Relaxed structures from a DFT study of the step NH3(g) → NH2* + H* (at the two atoms of one dimer (bare Si and bare Si)) on clean Si(001)-2×1

They can include metastable forms, forms that only their symmetry keeps from distorting, and reference structures, such as a clean host or a free molecule. Many lattices were held, and may come from another functional. Learned potentials proposed many of the starting structures, and made any amorphous part.

A slab (35 H, 1 N and 112 Si atoms), relaxed in r2SCAN+rVV10 with the first 64 atoms held:
148
Lattice="15.3748 0 0 0 15.3748 0 0 0 21" pbc="T T F"
H 1.922 0.789 4.75
H 5.766 0.789 4.75
H 9.609 0.789 4.75
H 13.453 0.789 4.75
H 1.922 3.055 4.75
H 5.766 3.055 4.75
H 9.609 3.055 4.75
H 13.453 3.055 4.75
H 1.922 4.633 4.75
H 5.766 4.633 4.75
H 9.609 4.633 4.75
H 13.453 4.633 4.75
H 1.922 6.899 4.75
H 5.766 6.899 4.75
H 9.609 6.899 4.75
H 13.453 6.899 4.75
H 1.922 8.476 4.75
H 5.766 8.476 4.75
H 9.609 8.476 4.75
H 13.453 8.476 4.75
H 1.922 10.742 4.75
H 5.766 10.742 4.75
H 9.609 10.742 4.75
H 13.453 10.742 4.75
H 1.922 12.32 4.75
H 5.766 12.32 4.75
H 9.609 12.32 4.75
H 13.453 12.32 4.75
H 1.922 14.586 4.75
H 5.766 14.586 4.75
H 9.609 14.586 4.75
H 13.453 14.586 4.75
Si 1.922 1.922 5.718
Si 5.766 1.922 5.718
Si 9.609 1.922 5.718
Si 13.453 1.922 5.718
Si 1.922 5.766 5.718
Si 5.766 5.766 5.718
Si 9.609 5.766 5.718
Si 13.453 5.766 5.718
Si 1.922 9.609 5.718
Si 5.766 9.609 5.718
Si 9.609 9.609 5.718
Si 13.453 9.609 5.718
Si 1.922 13.453 5.718
Si 5.766 13.453 5.718
Si 9.609 13.453 5.718
Si 13.453 13.453 5.718
Si 0 1.922 7.077
Si 3.844 1.922 7.077
Si 7.687 1.922 7.077
Si 11.531 1.922 7.077
Si 0 5.766 7.077
Si 3.844 5.766 7.077
Si 7.687 5.766 7.077
Si 11.531 5.766 7.077
Si 0 9.609 7.077
Si 3.844 9.609 7.077
Si 7.687 9.609 7.077
Si 11.531 9.609 7.077
Si 0 13.453 7.077
Si 3.844 13.453 7.077
Si 7.687 13.453 7.077
Si 11.531 13.453 7.077
Si 3.862 0 8.436
Si 7.625 0 8.432
Si 11.545 0 8.436
Si 15.311 0 8.43
Si 3.904 3.842 8.429
Si 7.674 3.842 8.436
Si 11.589 3.845 8.436
Si 15.357 3.843 8.433
Si 3.858 7.687 8.434
Si 7.626 7.687 8.426
Si 11.556 7.687 8.428
Si 15.311 7.687 8.429
Si 3.904 11.533 8.428
Si 7.674 11.532 8.436
Si 11.589 11.53 8.436
Si 15.357 11.532 8.433
Si 1.891 0 9.687
Si 9.577 0 9.695
Si 1.952 3.844 9.687
Si 9.635 3.851 9.706
Si 1.889 7.687 9.69
Si 9.585 7.687 9.672
Si 1.952 11.531 9.687
Si 9.635 11.524 9.706
Si 5.74 0 9.893
Si 13.424 0 9.889
Si 5.791 3.836 9.882
Si 13.481 3.846 9.887
Si 5.74 7.687 9.882
Si 13.431 7.687 9.889
Si 5.791 11.538 9.882
Si 13.481 11.529 9.888
Si 1.924 1.922 11.012
Si 9.611 1.921 11.025
Si 1.92 5.764 11.015
Si 9.636 5.783 11.009
Si 1.92 9.61 11.015
Si 9.636 9.591 11.008
Si 1.924 13.453 11.012
Si 9.611 13.454 11.026
Si 5.769 1.922 11.303
Si 13.457 1.922 11.294
Si 5.753 5.759 11.28
Si 13.449 5.763 11.295
Si 5.752 9.615 11.28
Si 13.449 9.612 11.296
Si 5.769 13.453 11.302
Si 13.457 13.452 11.294
Si 0.109 1.815 12.546
Si 3.737 2.028 12.549
Si 3.736 5.657 12.546
Si 11.415 5.72 12.532
Si 7.79 5.812 12.507
Si 0.101 5.872 12.547
Si 0.101 9.501 12.547
Si 7.789 9.561 12.506
Si 3.736 9.719 12.546
Si 11.415 9.655 12.531
Si 3.737 13.348 12.549
Si 0.109 13.558 12.546
Si 7.795 1.807 12.565
Si 11.434 2.024 12.554
Si 11.434 13.351 12.555
Si 7.795 13.567 12.565
Si 2.85 0.001 13.285
Si 10.549 0 13.292
Si 0.989 3.846 13.28
Si 8.721 3.819 13.279
Si 2.855 7.688 13.275
Si 0.989 11.528 13.28
Si 8.72 11.555 13.278
Si 8.496 7.687 13.748
Si 10.933 7.688 13.736
Si 0.625 0 14.005
Si 8.323 -0.001 14.021
Si 3.214 3.843 14.005
Si 10.936 3.869 13.968
Si 0.633 7.687 14.001
Si 3.214 11.532 14.005
Si 10.934 11.507 13.967
H 7.918 7.687 15.124
N 11.711 7.689 15.269
H 11.723 6.855 15.839
H 11.725 8.524 15.837

A slab (35 H, 1 N and 112 Si atoms), relaxed in rev-vdW-DF2 with the first 64 atoms held:
148
Lattice="15.3748 0 0 0 15.3748 0 0 0 21" pbc="T T F"
H 1.922 0.789 4.75
H 5.766 0.789 4.75
H 9.609 0.789 4.75
H 13.453 0.789 4.75
H 1.922 3.055 4.75
H 5.766 3.055 4.75
H 9.609 3.055 4.75
H 13.453 3.055 4.75
H 1.922 4.633 4.75
H 5.766 4.633 4.75
H 9.609 4.633 4.75
H 13.453 4.633 4.75
H 1.922 6.899 4.75
H 5.766 6.899 4.75
H 9.609 6.899 4.75
H 13.453 6.899 4.75
H 1.922 8.476 4.75
H 5.766 8.476 4.75
H 9.609 8.476 4.75
H 13.453 8.476 4.75
H 1.922 10.742 4.75
H 5.766 10.742 4.75
H 9.609 10.742 4.75
H 13.453 10.742 4.75
H 1.922 12.32 4.75
H 5.766 12.32 4.75
H 9.609 12.32 4.75
H 13.453 12.32 4.75
H 1.922 14.586 4.75
H 5.766 14.586 4.75
H 9.609 14.586 4.75
H 13.453 14.586 4.75
Si 1.922 1.922 5.718
Si 5.766 1.922 5.718
Si 9.609 1.922 5.718
Si 13.453 1.922 5.718
Si 1.922 5.766 5.718
Si 5.766 5.766 5.718
Si 9.609 5.766 5.718
Si 13.453 5.766 5.718
Si 1.922 9.609 5.718
Si 5.766 9.609 5.718
Si 9.609 9.609 5.718
Si 13.453 9.609 5.718
Si 1.922 13.453 5.718
Si 5.766 13.453 5.718
Si 9.609 13.453 5.718
Si 13.453 13.453 5.718
Si 0 1.922 7.077
Si 3.844 1.922 7.077
Si 7.687 1.922 7.077
Si 11.531 1.922 7.077
Si 0 5.766 7.077
Si 3.844 5.766 7.077
Si 7.687 5.766 7.077
Si 11.531 5.766 7.077
Si 0 9.609 7.077
Si 3.844 9.609 7.077
Si 7.687 9.609 7.077
Si 11.531 9.609 7.077
Si 0 13.453 7.077
Si 3.844 13.453 7.077
Si 7.687 13.453 7.077
Si 11.531 13.453 7.077
Si 3.861 0 8.447
Si 7.624 0 8.444
Si 11.545 0 8.447
Si 15.31 0 8.443
Si 3.904 3.842 8.441
Si 7.675 3.842 8.446
Si 11.589 3.844 8.449
Si 15.357 3.843 8.444
Si 3.857 7.687 8.445
Si 7.625 7.687 8.438
Si 11.556 7.687 8.44
Si 15.311 7.687 8.442
Si 3.904 11.533 8.44
Si 7.675 11.532 8.446
Si 11.589 11.53 8.449
Si 15.357 11.532 8.444
Si 1.892 0 9.712
Si 9.577 0 9.718
Si 1.95 3.844 9.712
Si 9.634 3.851 9.73
Si 1.89 7.687 9.714
Si 9.585 7.687 9.695
Si 1.95 11.53 9.712
Si 9.634 11.524 9.73
Si 5.739 0 9.912
Si 13.423 0 9.907
Si 5.792 3.836 9.899
Si 13.482 3.846 9.907
Si 5.739 7.687 9.9
Si 13.43 7.687 9.909
Si 5.792 11.538 9.898
Si 13.482 11.529 9.907
Si 1.923 1.922 11.047
Si 9.635 5.783 11.044
Si 9.635 9.592 11.043
Si 1.923 13.452 11.048
Si 9.612 1.921 11.06
Si 1.919 5.765 11.052
Si 1.919 9.61 11.051
Si 9.612 13.454 11.062
Si 5.769 1.922 11.327
Si 13.457 1.922 11.321
Si 5.751 5.759 11.304
Si 13.449 5.762 11.322
Si 5.751 9.616 11.305
Si 13.45 9.612 11.323
Si 5.769 13.452 11.327
Si 13.457 13.453 11.32
Si 7.783 5.811 12.548
Si 7.783 9.562 12.547
Si 0.104 1.805 12.59
Si 7.79 1.796 12.606
Si 3.743 2.039 12.591
Si 11.44 2.032 12.598
Si 3.742 5.648 12.59
Si 11.419 5.709 12.573
Si 0.096 5.882 12.591
Si 0.096 9.491 12.591
Si 3.741 9.728 12.59
Si 11.419 9.667 12.573
Si 3.744 13.337 12.591
Si 11.44 13.345 12.599
Si 0.104 13.567 12.59
Si 7.789 13.577 12.607
Si 2.853 0.001 13.326
Si 10.545 0.001 13.341
Si 0.99 3.846 13.325
Si 8.726 3.813 13.326
Si 2.854 7.688 13.32
Si 0.991 11.527 13.326
Si 8.725 11.56 13.325
Si 8.498 7.687 13.799
Si 10.945 7.688 13.774
Si 0.613 -0.001 14.091
Si 8.301 0 14.109
Si 3.232 3.843 14.092
Si 10.956 3.868 14.055
Si 0.615 7.686 14.091
Si 3.232 11.532 14.093
Si 10.955 11.507 14.054
H 7.911 7.687 15.186
N 11.746 7.689 15.314
H 11.751 6.848 15.89
H 11.753 8.532 15.888

A slab (35 H, 1 N and 112 Si atoms), relaxed in PBEsol with the first 64 atoms held:
148
Lattice="15.3748 0 0 0 15.3748 0 0 0 21" pbc="T T F"
H 1.922 0.789 4.75
H 5.766 0.789 4.75
H 9.609 0.789 4.75
H 13.453 0.789 4.75
H 1.922 3.055 4.75
H 5.766 3.055 4.75
H 9.609 3.055 4.75
H 13.453 3.055 4.75
H 1.922 4.633 4.75
H 5.766 4.633 4.75
H 9.609 4.633 4.75
H 13.453 4.633 4.75
H 1.922 6.899 4.75
H 5.766 6.899 4.75
H 9.609 6.899 4.75
H 13.453 6.899 4.75
H 1.922 8.476 4.75
H 5.766 8.476 4.75
H 9.609 8.476 4.75
H 13.453 8.476 4.75
H 1.922 10.742 4.75
H 5.766 10.742 4.75
H 9.609 10.742 4.75
H 13.453 10.742 4.75
H 1.922 12.32 4.75
H 5.766 12.32 4.75
H 9.609 12.32 4.75
H 13.453 12.32 4.75
H 1.922 14.586 4.75
H 5.766 14.586 4.75
H 9.609 14.586 4.75
H 13.453 14.586 4.75
Si 1.922 1.922 5.718
Si 5.766 1.922 5.718
Si 9.609 1.922 5.718
Si 13.453 1.922 5.718
Si 1.922 5.766 5.718
Si 5.766 5.766 5.718
Si 9.609 5.766 5.718
Si 13.453 5.766 5.718
Si 1.922 9.609 5.718
Si 5.766 9.609 5.718
Si 9.609 9.609 5.718
Si 13.453 9.609 5.718
Si 1.922 13.453 5.718
Si 5.766 13.453 5.718
Si 9.609 13.453 5.718
Si 13.453 13.453 5.718
Si 0 1.922 7.077
Si 3.844 1.922 7.077
Si 7.687 1.922 7.077
Si 11.531 1.922 7.077
Si 0 5.766 7.077
Si 3.844 5.766 7.077
Si 7.687 5.766 7.077
Si 11.531 5.766 7.077
Si 0 9.609 7.077
Si 3.844 9.609 7.077
Si 7.687 9.609 7.077
Si 11.531 9.609 7.077
Si 0 13.453 7.077
Si 3.844 13.453 7.077
Si 7.687 13.453 7.077
Si 11.531 13.453 7.077
Si 3.86 0 8.434
Si 7.618 0 8.432
Si 11.544 0 8.434
Si 15.305 0 8.43
Si 3.91 3.842 8.428
Si 7.676 3.843 8.435
Si 11.593 3.844 8.437
Si 15.357 3.843 8.432
Si 3.856 7.687 8.433
Si 7.62 7.687 8.426
Si 11.556 7.687 8.427
Si 15.304 7.687 8.43
Si 3.909 11.533 8.428
Si 7.676 11.532 8.435
Si 11.593 11.53 8.437
Si 15.357 11.532 8.432
Si 1.888 -0.001 9.686
Si 9.574 0 9.692
Si 1.953 3.844 9.685
Si 9.638 3.852 9.707
Si 1.886 7.687 9.688
Si 9.583 7.687 9.67
Si 1.953 11.531 9.686
Si 9.638 11.523 9.708
Si 5.734 0 9.892
Si 13.42 0 9.888
Si 5.795 3.835 9.879
Si 13.485 3.845 9.887
Si 5.735 7.687 9.881
Si 13.425 7.687 9.89
Si 5.795 11.539 9.879
Si 13.485 11.529 9.888
Si 1.924 1.922 11.014
Si 9.612 1.92 11.026
Si 1.92 5.764 11.017
Si 9.633 5.784 11.013
Si 1.92 9.61 11.016
Si 9.633 9.59 11.012
Si 1.924 13.452 11.015
Si 9.612 13.455 11.028
Si 5.769 1.922 11.297
Si 13.458 1.921 11.289
Si 5.748 5.758 11.273
Si 13.447 5.762 11.292
Si 5.747 9.616 11.273
Si 13.448 9.612 11.293
Si 5.769 13.452 11.296
Si 13.458 13.453 11.289
Si 0.107 1.797 12.544
Si 3.741 2.047 12.545
Si 3.738 5.64 12.545
Si 11.417 5.705 12.534
Si 7.78 5.814 12.502
Si 0.097 5.888 12.542
Si 0.098 9.484 12.543
Si 7.78 9.559 12.501
Si 3.737 9.737 12.545
Si 11.416 9.67 12.533
Si 3.742 13.329 12.546
Si 0.106 13.575 12.545
Si 7.792 1.787 12.56
Si 11.438 2.037 12.551
Si 11.438 13.338 12.552
Si 7.791 13.586 12.561
Si 2.842 0.001 13.232
Si 10.532 0 13.249
Si 1.002 3.845 13.231
Si 8.738 3.81 13.227
Si 2.841 7.688 13.227
Si 1.002 11.527 13.232
Si 8.737 11.563 13.227
Si 8.508 7.687 13.735
Si 10.941 7.688 13.725
Si 0.633 -0.001 14.028
Si 8.32 -0.001 14.048
Si 3.212 3.843 14.03
Si 10.937 3.866 13.991
Si 0.632 7.686 14.024
Si 3.212 11.533 14.031
Si 10.936 11.509 13.99
H 7.93 7.686 15.126
N 11.709 7.689 15.272
H 11.698 6.846 15.848
H 11.7 8.534 15.845
